Relaxed structures from a DFT study of F on O's site in amorphous InGaZnO4

They can include metastable forms and reference structures, such as a clean host or a free molecule. Learned potentials proposed many of the starting structures, and made any amorphous part.

A periodic cell (FGa24In24O95Zn24, charge +1), relaxed in r2SCAN:
168
Lattice="12.8387 0 0 0 12.8387 0 0 0 12.8387" pbc="T T T"
O 12.626 9.386 0.149
O 2.509 6.056 0.153
In 12.65 12.597 0.162
In 6.56 12.243 0.322
O 6.646 3.865 0.484
O 9.829 6.546 0.461
O 7.101 9.98 0.522
Zn 3.084 10.576 0.474
Zn 11.35 2.776 0.59
O 9.92 9.701 0.555
In 0.81 7.695 0.727
In 8.492 8.191 0.684
In 1.59 2.36 0.832
Ga 5.213 2.795 0.872
Zn 9.377 11.552 0.878
O 2.769 8.549 0.974
O 5.435 1.018 1.088
F 5.009 6.14 1.172
O 1.526 11.652 1.289
O 4.793 11.202 1.394
Zn 8.403 3.623 1.487
O 12.585 1.53 1.574
Ga 3.312 5.135 1.618
O 11.193 11.927 1.557
Zn 11.595 9.993 1.728
Zn 10.889 5.978 1.989
O 7.926 12.28 1.964
O 1.835 4.003 2.13
O 10.48 4.012 2.064
Zn 4.236 12.82 2.244
O 12.747 6.675 2.318
O 2.646 1.214 2.371
O 4.531 3.725 2.428
In 6.246 9.98 2.475
O 7.664 8.262 2.628
O 7.514 2.377 2.834
O 7.58 5.277 2.843
Ga 3.126 8.139 2.825
Zn 6.231 6.85 2.949
Ga 1.71 12.441 2.928
Zn 11.672 0.389 2.982
O 2.876 6.302 3.033
O 4.916 8.429 3.134
Ga 8.259 0.747 3.226
O 1.71 9.067 3.486
O 11.325 9.348 3.532
O 10.097 1.376 3.594
In 0.748 5.214 3.631
O 10.105 6.693 3.6
In 2.959 2.81 3.665
Ga 10.63 3.174 3.695
In 6.274 3.83 3.699
Zn 9.368 8.454 3.717
Zn 12.825 8.158 3.828
O 3.212 11.917 3.945
O 0.353 12.754 4.058
Ga 8.782 5.657 4.217
O 12.315 3.62 4.305
O 5.377 5.73 4.376
O 6.092 10.575 4.435
O 9.321 3.954 4.772
O 2.328 4.38 4.836
O 8.184 12.679 4.815
O 4.39 1.971 4.886
Zn 2.252 10.27 4.881
Ga 3.571 5.782 4.96
O 0.105 6.675 5.03
Zn 5.082 8.995 5.156
O 9.012 9.497 5.244
Zn 4.175 0.037 5.377
O 3.417 7.522 5.456
In 10.976 10.08 5.548
Zn 9.755 0.662 5.716
Ga 7.085 11.467 5.685
O 10.991 12.103 5.744
O 6.675 3.76 5.766
O 8.179 6.34 5.816
O 0.62 10.366 5.983
O 3.698 10.037 6.222
In 0.135 12.412 6.182
Ga 8.421 3.306 6.261
In 12.512 3.224 6.354
O 5.832 12.752 6.417
O 10.671 2.358 6.495
In 6.161 6.077 6.45
In 4.79 3.036 6.633
O 6.135 8.169 6.554
O 0.678 1.493 6.705
O 4.201 5.059 6.715
Zn 8.047 8.715 6.698
Ga 12.754 6.514 6.798
O 2.774 12.694 6.902
O 8.393 1.557 6.988
O 0.705 4.801 7.151
O 11.466 8.957 7.22
In 3.082 8.189 7.35
O 7.421 10.596 7.308
Zn 9.327 6.058 7.392
Ga 6.816 0.85 7.668
O 11.234 5.93 7.716
O 0.991 7.739 7.68
Ga 3.311 11.138 7.657
O 3.1 2.717 7.832
Ga 2.056 1.253 7.879
O 8.713 4.219 7.852
Ga 0.267 9.748 7.859
O 5.988 2.422 8.191
O 12.544 11.544 8.216
In 2.418 4.614 8.299
O 8.871 7.741 8.279
Zn 5.998 9.72 8.284
In 9.987 2.253 8.469
O 2.149 9.921 8.476
O 6.214 5.92 8.625
O 2.998 6.498 8.835
O 4.585 8.52 8.909
Zn 10.533 8.743 8.91
O 4.565 11.203 8.974
O 11.931 3.136 9.077
Ga 11.782 4.983 9.206
O 7.122 0.092 9.29
In 7.011 3.922 9.295
Ga 4.751 6.731 9.404
O 10.265 0.438 9.481
O 1.377 0.774 9.511
Ga 1.053 7.545 9.604
Ga 11.383 11.824 9.578
O 0.557 5.755 9.727
O 12.648 8.963 9.713
O 10.029 10.509 9.813
Zn 5.342 12.665 10.027
O 8.689 2.686 10.086
O 7.146 9.366 10.088
In 8.108 11.306 10.064
In 8.081 7.403 10.178
Zn 3.553 9.85 10.173
O 2.266 3.682 10.32
O 3.995 1.043 10.679
In 0.168 2.147 10.652
O 5.4 3.854 10.687
O 10.679 5.192 10.653
O 7.825 5.352 10.763
Ga 2.439 0.057 10.896
Ga 3.87 2.91 10.94
O 10.08 8.019 10.867
O 2.024 8.175 11.07
O 4.599 6.515 11.218
Zn 0.75 9.968 11.236
O 6.096 11.423 11.341
O 12.139 11.399 11.269
In 9.482 1.212 11.388
Zn 9.228 4.149 11.369
O 2.441 11.118 11.353
In 1.245 5.09 11.63
Zn 10.878 9.749 11.659
Ga 10.884 6.633 11.787
Ga 6.218 9.478 11.769
O 11.507 1.283 11.862
O 4.416 9.236 11.889
O 8.58 12.32 12.022
O 1.413 0.95 12.123
In 6.156 5.448 12.088
O 7.045 7.577 12.109
O 12.633 6.512 12.233
Ga 3.468 7.638 12.195
O 0.215 3.473 12.365
O 9.428 2.861 12.791
O 3.587 3.153 12.813

A periodic cell (FGa24In24O95Zn24, charge +1), relaxed in HSE06:
168
Lattice="12.8387 0 0 0 12.8387 0 0 0 12.8387" pbc="T T T"
O 2.52 6.048 0.128
O 12.629 9.369 0.159
In 12.654 12.604 0.17
In 6.555 12.247 0.349
O 6.637 3.878 0.481
O 9.854 6.589 0.466
O 7.089 9.988 0.539
Zn 3.069 10.579 0.481
Zn 11.355 2.785 0.59
O 9.908 9.719 0.56
In 0.808 7.682 0.729
In 8.497 8.206 0.69
In 1.592 2.362 0.826
Ga 5.214 2.795 0.868
Zn 9.383 11.576 0.876
O 2.755 8.535 0.964
O 5.439 1.022 1.096
F 5.005 6.129 1.158
O 1.519 11.669 1.303
O 4.786 11.204 1.4
Zn 8.399 3.608 1.474
O 12.594 1.537 1.57
Ga 3.311 5.14 1.607
O 11.204 11.93 1.554
Zn 11.589 9.997 1.735
Zn 10.879 5.975 2
O 7.94 12.316 1.951
O 1.844 4.004 2.114
O 10.482 4.003 2.072
Zn 4.229 12.824 2.249
O 12.756 6.663 2.317
O 2.639 1.228 2.373
O 4.538 3.724 2.424
In 6.22 9.958 2.469
O 7.664 8.26 2.615
O 7.515 2.383 2.835
Ga 3.122 8.132 2.815
O 7.586 5.274 2.862
Zn 6.235 6.844 2.948
Ga 1.702 12.466 2.936
Zn 11.675 0.397 2.975
O 2.877 6.3 3.018
O 4.908 8.42 3.126
Ga 8.261 0.756 3.232
O 1.72 9.059 3.494
O 11.336 9.336 3.544
O 10.098 1.378 3.599
In 2.973 2.823 3.649
In 0.749 5.204 3.622
O 10.097 6.673 3.614
Ga 10.627 3.172 3.704
In 6.277 3.837 3.686
Zn 9.365 8.433 3.719
Zn 0 8.142 3.84
O 3.2 11.938 3.948
O 0.345 12.762 4.065
Ga 8.784 5.635 4.236
O 12.313 3.62 4.306
O 5.372 5.722 4.367
O 6.092 10.563 4.414
O 9.324 3.934 4.79
O 2.324 4.382 4.805
O 8.177 12.678 4.808
O 4.358 1.978 4.897
Zn 2.251 10.278 4.883
Ga 3.57 5.778 4.952
O 0.11 6.646 5.032
Zn 5.079 8.987 5.161
O 9.023 9.458 5.252
Zn 4.151 0.057 5.4
O 3.409 7.509 5.463
In 10.957 10.074 5.545
Zn 9.754 0.655 5.714
O 6.661 3.74 5.742
Ga 7.06 11.472 5.667
O 10.982 12.085 5.746
O 8.173 6.296 5.833
O 0.634 10.394 6
O 3.695 10.026 6.228
In 0.108 12.412 6.186
In 12.533 3.194 6.333
Ga 8.392 3.309 6.267
In 6.149 6.059 6.436
O 5.84 12.767 6.404
O 10.709 2.329 6.516
O 6.133 8.13 6.526
In 4.787 3.03 6.629
O 0.697 1.473 6.701
O 4.195 5.037 6.685
Zn 8.022 8.709 6.7
Ga 12.776 6.473 6.799
O 2.807 12.693 6.946
O 8.403 1.561 6.984
O 0.705 4.759 7.165
O 11.462 9.007 7.23
In 3.074 8.176 7.346
O 7.384 10.577 7.268
Zn 9.329 6.056 7.41
Ga 6.827 0.848 7.661
O 11.247 5.924 7.715
O 0.984 7.724 7.674
Ga 3.308 11.116 7.666
O 3.103 2.713 7.831
Ga 2.061 1.25 7.889
O 8.711 4.207 7.852
Ga 0.262 9.77 7.862
O 6.006 2.426 8.166
O 12.542 11.562 8.232
In 2.43 4.603 8.293
O 8.864 7.739 8.301
Zn 5.989 9.745 8.309
In 9.992 2.262 8.463
O 2.143 9.903 8.47
O 6.175 5.864 8.588
O 3.009 6.481 8.806
O 4.587 8.504 8.886
Zn 10.518 8.776 8.905
O 4.552 11.182 8.99
O 11.912 3.145 9.123
Ga 11.787 4.989 9.212
O 7.111 0.06 9.269
In 7.005 3.923 9.284
Ga 4.752 6.72 9.382
O 10.292 0.472 9.499
O 1.375 0.803 9.526
Ga 1.042 7.555 9.592
Ga 11.377 11.836 9.59
O 0.556 5.767 9.73
O 12.652 8.975 9.711
O 10.012 10.539 9.826
Zn 5.336 12.648 10.034
O 8.689 2.691 10.074
O 7.154 9.388 10.11
In 8.102 11.327 10.121
In 8.11 7.436 10.211
Zn 3.533 9.821 10.176
O 2.306 3.717 10.313
O 10.677 5.23 10.648
O 3.987 1.04 10.674
In 0.141 2.134 10.663
O 5.423 3.829 10.697
O 7.813 5.379 10.739
Ga 2.43 0.065 10.902
Ga 3.879 2.908 10.939
O 10.097 8.039 10.877
O 2.048 8.179 11.033
O 4.624 6.523 11.201
Zn 0.744 9.971 11.239
Zn 9.228 4.17 11.33
O 12.133 11.407 11.282
In 9.489 1.24 11.386
O 2.434 11.126 11.356
O 6.111 11.439 11.368
In 1.256 5.088 11.612
Zn 10.879 9.764 11.671
Ga 10.904 6.653 11.791
Ga 6.218 9.485 11.783
O 11.502 1.282 11.883
O 4.422 9.226 11.889
O 8.583 12.361 12.025
O 1.405 0.95 12.129
In 6.159 5.439 12.063
O 7.068 7.592 12.116
O 12.653 6.511 12.227
Ga 3.47 7.629 12.177
O 0.236 3.472 12.346
O 9.437 2.893 12.768
O 3.592 3.133 12.809

A periodic cell (FGa24In24O95Zn24, charge -1), relaxed in r2SCAN:
168
Lattice="12.8387 0 0 0 12.8387 0 0 0 12.8387" pbc="T T T"
O 9.505 2.662 0.041
In 12.681 12.57 0.136
O 2.576 6.029 0.155
O 12.651 9.377 0.159
O 8.091 5.024 0.259
In 6.645 12.324 0.262
O 9.9 9.789 0.509
Zn 3.12 10.556 0.453
Zn 11.374 2.74 0.567
Ga 5.256 3.027 0.609
O 10.183 6.952 0.611
O 7.09 10.103 0.571
In 8.518 8.217 0.723
O 5.526 1.196 0.808
In 1.585 2.358 0.805
In 0.835 7.69 0.753
Zn 9.412 11.627 0.849
O 2.797 8.53 0.99
F 5.008 6.269 1.3
O 1.573 11.635 1.274
O 4.767 11.34 1.372
O 12.605 1.521 1.544
Zn 8.548 3.689 1.511
O 11.233 11.931 1.548
Ga 3.326 5.163 1.662
Zn 11.561 9.972 1.7
Zn 4.2 0.245 1.794
O 7.984 12.409 1.914
O 1.827 4.002 2.129
O 10.563 4.045 2.102
Zn 10.895 5.995 2.086
O 12.786 6.661 2.345
O 2.641 1.175 2.368
O 4.511 3.743 2.382
In 6.197 10.065 2.46
O 7.656 8.339 2.643
O 7.583 2.481 2.798
Ga 3.114 8.146 2.85
Ga 1.774 12.352 2.948
Zn 11.712 0.4 2.963
O 7.525 5.389 2.994
Zn 6.214 6.913 2.971
O 2.84 6.315 3.064
Ga 8.308 0.833 3.198
O 4.891 8.502 3.171
O 1.671 9.042 3.49
O 11.312 9.335 3.514
O 10.14 1.395 3.596
In 2.962 2.807 3.631
In 6.244 3.873 3.64
Ga 10.647 3.191 3.728
In 0.719 5.187 3.662
O 10.104 6.703 3.7
Zn 9.353 8.472 3.714
Zn 12.8 8.125 3.836
O 0.374 12.729 4.033
O 3.12 11.778 4.065
Ga 8.769 5.679 4.31
O 12.321 3.595 4.364
O 5.303 5.753 4.393
O 6.114 10.611 4.429
O 9.333 3.96 4.811
O 2.294 4.346 4.824
O 8.189 12.731 4.778
O 4.335 1.927 4.88
Zn 2.227 10.205 4.927
Ga 3.5 5.776 4.967
O 0.048 6.659 5.065
Zn 5.088 9.051 5.16
O 9.044 9.494 5.271
Zn 4.154 12.823 5.321
O 3.37 7.511 5.482
In 11.021 10.033 5.562
Zn 9.775 0.644 5.723
O 6.627 3.74 5.708
Ga 7.11 11.503 5.669
O 10.995 12.065 5.733
O 8.143 6.343 5.899
O 0.581 10.318 5.993
Ga 8.352 3.285 6.234
In 0.144 12.387 6.156
O 3.703 9.987 6.259
In 12.497 3.203 6.423
In 6.087 6.104 6.409
O 5.815 12.747 6.382
O 10.687 2.288 6.529
In 4.748 3.032 6.596
O 6.125 8.206 6.553
O 0.688 1.466 6.69
O 4.092 5.031 6.695
Zn 8.051 8.721 6.706
Ga 12.703 6.526 6.844
O 2.775 12.654 6.918
O 8.373 1.547 6.968
O 0.69 4.81 7.129
O 11.506 8.863 7.221
O 7.436 10.627 7.292
In 3.118 8.143 7.396
Zn 9.282 6.038 7.471
Ga 6.784 0.85 7.634
O 1.025 7.693 7.706
Ga 3.324 11.108 7.67
O 3.087 2.689 7.832
O 8.704 4.173 7.822
O 11.202 5.928 7.807
Ga 2.059 1.218 7.873
Ga 0.288 9.703 7.887
O 5.975 2.427 8.129
O 12.534 11.503 8.2
In 2.403 4.603 8.261
O 8.858 7.762 8.284
Zn 6.012 9.699 8.285
In 9.933 2.287 8.486
O 6.056 5.792 8.487
O 2.161 9.896 8.484
O 2.991 6.45 8.933
O 4.614 8.45 8.944
Zn 10.556 8.704 8.903
O 4.59 11.137 8.971
O 11.899 3.153 9.078
O 7.103 0.114 9.26
In 6.98 3.925 9.254
Ga 11.718 4.988 9.321
O 10.205 0.409 9.43
O 1.332 0.726 9.481
Ga 4.772 6.653 9.469
Ga 1.107 7.487 9.637
Ga 11.385 11.832 9.565
O 0.542 5.714 9.74
O 12.703 8.918 9.725
O 10.049 10.493 9.762
O 7.156 9.435 10.034
In 8.146 11.342 9.981
Zn 5.338 12.63 10.003
O 8.693 2.758 10.149
In 8.105 7.477 10.218
Zn 3.571 9.777 10.194
O 2.209 3.621 10.268
O 7.707 5.456 10.524
O 3.944 0.98 10.56
In 0.204 2.16 10.62
O 5.372 3.75 10.646
O 10.657 5.166 10.808
O 10.152 8.007 10.831
Ga 2.405 0.001 10.853
Ga 3.821 2.833 10.883
O 2.121 8.157 11.065
Zn 0.757 9.924 11.244
O 12.142 11.359 11.246
O 4.747 6.494 11.293
O 2.44 11.073 11.33
O 6.103 11.445 11.332
In 9.525 1.231 11.369
Zn 9.063 4.261 11.565
In 1.308 5.054 11.635
Zn 10.86 9.756 11.635
O 11.576 1.206 11.763
Ga 10.969 6.671 11.835
Ga 6.271 9.531 11.781
O 4.46 9.245 11.937
O 8.614 12.316 11.952
O 1.433 0.908 12.106
O 7.128 7.767 12.098
In 6.253 5.266 12.197
O 12.752 6.539 12.179
Ga 3.557 7.605 12.227
O 0.205 3.468 12.348
O 3.446 3.044 12.732

A periodic cell (FGa24In24O95Zn24, charge -1), relaxed in HSE06:
168
Lattice="12.8387 0 0 0 12.8387 0 0 0 12.8387" pbc="T T T"
O 9.528 2.697 0.014
O 2.593 6.009 0.133
In 12.678 12.58 0.142
O 8.066 5.031 0.231
O 12.657 9.362 0.171
In 6.644 12.332 0.286
O 9.895 9.803 0.522
Zn 3.094 10.553 0.466
Zn 11.386 2.754 0.564
Ga 5.242 3.006 0.613
O 10.18 6.961 0.605
O 7.074 10.135 0.591
In 8.53 8.23 0.725
O 5.521 1.181 0.835
In 1.587 2.355 0.801
In 0.835 7.68 0.752
Zn 9.415 11.647 0.851
O 2.787 8.509 0.983
F 5.002 6.262 1.308
O 1.552 11.648 1.293
O 4.74 11.325 1.381
O 12.61 1.532 1.54
Zn 8.558 3.707 1.485
O 11.241 11.937 1.547
Ga 3.33 5.162 1.656
Zn 11.565 9.982 1.71
Zn 4.187 0.231 1.81
O 8 12.452 1.901
O 1.837 3.997 2.118
O 10.566 4.051 2.109
Zn 10.894 6.007 2.084
O 12.799 6.654 2.346
O 2.632 1.183 2.375
O 4.515 3.737 2.387
In 6.167 10.046 2.452
O 7.657 8.339 2.625
O 7.587 2.498 2.783
Ga 3.113 8.133 2.844
Zn 11.71 0.413 2.955
O 7.535 5.39 3.002
Zn 6.22 6.908 2.961
Ga 1.754 12.374 2.961
O 2.842 6.307 3.057
Ga 8.307 0.855 3.198
O 4.884 8.493 3.17
O 1.685 9.026 3.504
O 11.33 9.327 3.53
O 10.14 1.406 3.602
In 2.973 2.814 3.62
In 6.255 3.883 3.622
In 0.727 5.178 3.648
Ga 10.646 3.198 3.729
O 10.099 6.691 3.702
Zn 9.351 8.458 3.713
Zn 12.814 8.106 3.852
O 0.356 12.743 4.046
O 3.096 11.797 4.075
Ga 8.776 5.664 4.32
O 12.323 3.598 4.356
O 5.306 5.743 4.389
O 6.108 10.609 4.403
O 9.339 3.948 4.822
O 2.292 4.344 4.8
O 8.18 12.741 4.766
O 4.299 1.93 4.892
Zn 2.219 10.213 4.93
Ga 3.506 5.763 4.963
O 0.058 6.623 5.07
Zn 5.089 9.053 5.164
Zn 4.126 -0.001 5.347
O 9.061 9.461 5.274
O 3.365 7.485 5.499
In 11.008 10.036 5.561
Ga 7.082 11.518 5.642
Zn 9.774 0.646 5.718
O 6.621 3.711 5.675
O 10.984 12.055 5.75
O 8.139 6.301 5.907
O 0.585 10.346 6.011
Ga 8.333 3.292 6.237
In 0.117 12.391 6.166
O 3.695 9.971 6.265
In 12.526 3.172 6.39
In 6.082 6.095 6.397
O 5.823 12.774 6.367
O 6.128 8.175 6.525
O 10.728 2.272 6.55
In 4.758 3.016 6.59
O 0.714 1.447 6.689
O 4.095 4.998 6.673
Zn 8.033 8.727 6.705
Ga 12.745 6.462 6.847
O 8.393 1.554 6.961
O 2.808 12.648 6.961
O 0.706 4.754 7.154
O 11.491 8.937 7.245
O 7.394 10.614 7.238
In 3.107 8.126 7.396
Zn 9.293 6.043 7.476
Ga 6.808 0.849 7.623
O 1.014 7.676 7.703
Ga 3.317 11.081 7.679
O 3.109 2.673 7.84
O 8.707 4.169 7.817
O 11.223 5.916 7.797
Ga 2.071 1.21 7.886
Ga 0.275 9.728 7.897
O 6.011 2.433 8.098
O 12.54 11.53 8.226
In 2.438 4.582 8.257
O 8.85 7.76 8.299
Zn 6.006 9.716 8.301
In 9.944 2.303 8.482
O 6.033 5.763 8.458
O 2.151 9.872 8.479
O 3.003 6.428 8.911
O 4.612 8.432 8.922
Zn 10.526 8.742 8.905
O 4.571 11.116 8.988
O 11.885 3.16 9.127
O 7.093 0.081 9.235
In 6.982 3.933 9.238
Ga 11.722 4.994 9.325
O 10.229 0.446 9.444
O 1.337 0.75 9.497
Ga 4.777 6.642 9.456
Ga 1.098 7.498 9.627
Ga 11.378 11.849 9.579
O 12.712 8.931 9.73
O 0.534 5.732 9.754
O 10.029 10.529 9.782
O 7.155 9.461 10.033
In 8.134 11.363 10.046
Zn 5.332 12.613 10.001
O 8.692 2.766 10.135
In 8.11 7.495 10.233
Zn 3.558 9.748 10.199
O 2.227 3.639 10.265
O 7.676 5.478 10.506
O 3.938 0.968 10.562
In 0.192 2.155 10.63
O 5.366 3.73 10.607
O 10.645 5.209 10.793
O 10.156 8.029 10.838
Ga 2.397 0.002 10.864
Ga 3.819 2.822 10.878
O 2.14 8.141 11.045
Zn 0.746 9.93 11.249
O 4.78 6.497 11.283
O 2.43 11.073 11.337
O 12.132 11.366 11.261
In 9.537 1.261 11.363
O 6.124 11.465 11.352
Zn 9.056 4.289 11.541
In 1.311 5.056 11.622
Zn 10.853 9.773 11.646
O 11.578 1.206 11.776
Ga 10.976 6.693 11.833
Ga 6.274 9.547 11.79
O 4.468 9.232 11.934
O 8.616 12.361 11.959
O 1.425 0.902 12.115
O 7.168 7.832 12.092
In 6.225 5.184 12.171
O 12.753 6.525 12.197
Ga 3.568 7.59 12.212
O 0.227 3.467 12.335
O 3.442 3.003 12.726
